Computed properties of Na2CuSbO4 (P-6m2)

The formula and the starting structure were drawn at random, so another structure may well be more stable.

Method
Structure relaxed by PBE in the program Quantum ESPRESSO. Relaxed separately: the machine-learned potential SevenNet-0.

Computing times, on virtual CPUs of a shared server
Method | k-points | One run
PBE (Quantum ESPRESSO) | 13×13×4 | 87 s on 6 CPUs
SevenNet-0 | n/a | under 1 s on 1 CPU
One run is the wall time to compute the 8-atom cell from scratch, at fixed geometry with those k-points, plus any analysis of its bands, orbitals and charges, which differs between methods.

A machine-learned potential finds that this structure, once disturbed, distorts and gains at least 70 meV per atom. The density of states is a broadened average over interpolated bands, and can be 20% or more from the value at the Fermi level itself.

Properties
Property | PBE | SevenNet-0
Formation energy (eV/atom) | −1.025 | −1.105
Volume per atom (Å³) | 14.34 | 14.25
Density of states at E_F (states/eV per atom) | 0.24 | n/a

It has no band gap in PBE, and the states at the Fermi level are mainly Cu d and O p.

Stability
At 0 K, SevenNet-0 finds it unstable, with imaginary vibration at the zone centre (down to 46i cm⁻¹).

Structure
The crystal is hexagonal (P-6m2). Its primitive cell in JSON:
{"lattice_angstrom": [[3.6183, 0.0, 0.0], [-1.8092, 3.1336, 0.0], [0.0, 0.0, 10.12]], "species": ["O", "O", "O", "O", "Na", "Na", "Cu", "Sb"], "fractional": [[0.6667, 0.3333, 0.5], [0.0, 0.0, 0.1884], [0.0, 0.0, 0.8116], [0.3333, 0.6667, 0.0], [0.3333, 0.6667, 0.7124], [0.3333, 0.6667, 0.2876], [0.0, 0.0, 0.5], [0.0, 0.0, 0.0]]}